Relaxed structures: I4/mmm NbPd3(112) on Fd-3m C(110)

2 cells of NbPd3(112) on 6 of C(110), with [11-1] along [1-10]; the film is strained by +3.7% and −3.1% in the plane and +0.0% along its normal. The learned potential PET-MAD placed the film on the substrate, for up to three pairs of terminations. DFT then relaxed up to 6 Å on each side of the interface, with the rest of the substrate held and the rest of the film rigid, and the same atoms of each slab alone.

The strained slab of I4/mmm NbPd3(112) alone (12 Nb and 36 Pd atoms), relaxed in r2SCAN+rVV10:
48
Lattice="5.0329 0 0 0 10.6764 0 0 0 25.6" pbc="T T F"
Pd 2.272 4.403 7.061
Pd 2.273 9.741 7.061
Pd 4.854 0.384 7.179
Pd 4.853 3.084 7.18
Pd 4.854 5.722 7.179
Pd 4.853 8.422 7.18
Nb 2.277 1.734 7.336
Nb 2.277 7.072 7.336
Nb 0.746 4.403 9.31
Nb 0.746 9.741 9.31
Pd 3.211 0.395 9.423
Pd 0.688 1.734 9.429
Pd 3.211 3.072 9.424
Pd 3.211 5.733 9.423
Pd 0.688 7.072 9.43
Pd 3.211 8.41 9.424
Pd 1.637 0.393 11.669
Nb 4.143 1.734 11.702
Pd 1.636 3.074 11.669
Pd 4.169 4.403 11.667
Pd 1.637 5.731 11.669
Nb 4.143 7.072 11.702
Pd 1.636 8.413 11.669
Pd 4.169 9.742 11.667
Pd 0.067 0.401 13.921
Pd 2.584 1.734 13.921
Pd 0.068 3.066 13.922
Nb 2.584 4.403 13.922
Pd 0.067 5.739 13.921
Pd 2.584 7.072 13.921
Pd 0.068 8.405 13.922
Nb 2.584 9.741 13.922
Pd 3.517 0.398 16.165
Pd 3.516 3.07 16.167
Pd 1.023 4.402 16.17
Pd 3.517 5.736 16.165
Pd 3.516 8.408 16.167
Pd 1.023 9.74 16.17
Nb 0.979 1.733 16.264
Nb 0.979 7.071 16.264
Nb 4.48 4.404 18.263
Nb 4.48 9.742 18.263
Pd 1.892 0.41 18.413
Pd 1.892 3.064 18.418
Pd 1.892 5.748 18.413
Pd 1.892 8.402 18.418
Pd 4.452 1.734 18.506
Pd 4.452 7.072 18.506
